Relaxed structures from a DFT study of the gas-phase ligand exchange Ni(CH2CHCH2)2 + AlCl3 → Ni(CH2CHCH2)Cl + Al(CH2CHCH2)Cl2

They can include metastable forms and fragments. Learned potentials proposed many of the starting structures.

A free molecule (6 C, 10 H and 1 Ni atoms, singlet), relaxed in ωB97X-D3(BJ):
17
pbc="F F F"
Ni 0 0 0
C -0.079 1.895 -0.645
H -0.118 1.729 -1.73
H -0.781 2.639 -0.26
C 1.113 1.63 0.065
H 1.232 2.071 1.063
C 1.915 0.519 -0.276
H 2.041 0.238 -1.329
H 2.728 0.218 0.39
C 0.079 -1.894 0.648
H 0.782 -2.639 0.266
H 0.116 -1.725 1.732
C -1.112 -1.631 -0.065
H -1.229 -2.074 -1.063
C -1.916 -0.52 0.273
H -2.727 -0.22 -0.395
H -2.044 -0.238 1.326

A free molecule (3 C, 1 Cl, 5 H and 1 Ni atoms, singlet), relaxed in ωB97X-D3(BJ):
10
pbc="F F F"
Ni -0.221 -1.027 0.511
C 0.89 -0.308 -0.991
H 1.84 -0.149 -0.465
H 0.952 -0.85 -1.94
C -0.219 0.503 -0.718
H -1.063 0.543 -1.416
C -0.387 0.895 0.637
H 0.482 1.185 1.241
H -1.35 1.286 0.975
Cl -0.924 -2.078 2.166

A free molecule (3 C, 1 Cl, 5 H and 1 Ni atoms, triplet), relaxed in ωB97X-D3(BJ):
10
pbc="F F F"
Ni -0.374 -1.163 0.367
C 0.391 0.716 1.046
H -0.572 1.15 1.345
H 1.205 0.79 1.769
C 0.664 0.482 -0.315
H 1.702 0.252 -0.593
C -0.34 0.214 -1.264
H -1.351 0.616 -1.122
H -0.074 -0.089 -2.279
Cl -1.25 -2.968 1.046

An intermediate (1 Al, 6 C, 3 Cl, 10 H and 1 Ni atoms, singlet), relaxed in ωB97X-D3(BJ):
21
pbc="F F F"
Ni -0.246 0.63 -0.421
C 0.288 2.572 -0.3
H -0.435 2.967 -1.026
H 0.314 3.061 0.676
C 1.369 1.796 -0.729
H 2.203 1.608 -0.046
C 1.133 0.922 -1.812
H 0.502 1.254 -2.647
H 1.862 0.142 -2.052
C -0.515 -2.143 1.072
H 0.182 -2.889 1.478
H -1.542 -2.541 1.079
C -0.108 -1.692 -0.267
H 0.958 -1.789 -0.513
C -0.939 -1.191 -1.242
H -0.581 -1.086 -2.269
H -2.023 -1.203 -1.091
Al -0.541 -0.6 2.319
Cl 1.388 0.319 2.424
Cl -1.443 -0.967 4.191
Cl -1.827 0.83 1.177

The reactants' complex (1 Al, 6 C, 3 Cl, 10 H and 1 Ni atoms, singlet), relaxed in ωB97X-D3(BJ):
21
pbc="F F F"
Ni -0.211 0.257 -0.041
C -0.983 2.093 -0.245
H -0.99 2.176 -1.336
H -1.905 2.383 0.263
C 0.243 2.13 0.454
H 0.245 2.32 1.534
C 1.363 1.534 -0.155
H 1.514 1.628 -1.234
H 2.264 1.345 0.432
C 0.34 -1.526 0.807
H 0.83 -2.5 0.658
H 0.681 -1.073 1.746
C -1.085 -1.497 0.514
H -1.445 -2.163 -0.279
C -1.903 -0.48 0.968
H -2.917 -0.382 0.576
H -1.686 0.043 1.905
Al 1.29 -1.455 -1.211
Cl 0.986 -3.507 -1.695
Cl 0.031 -0.354 -2.579
Cl 3.337 -0.971 -1.08
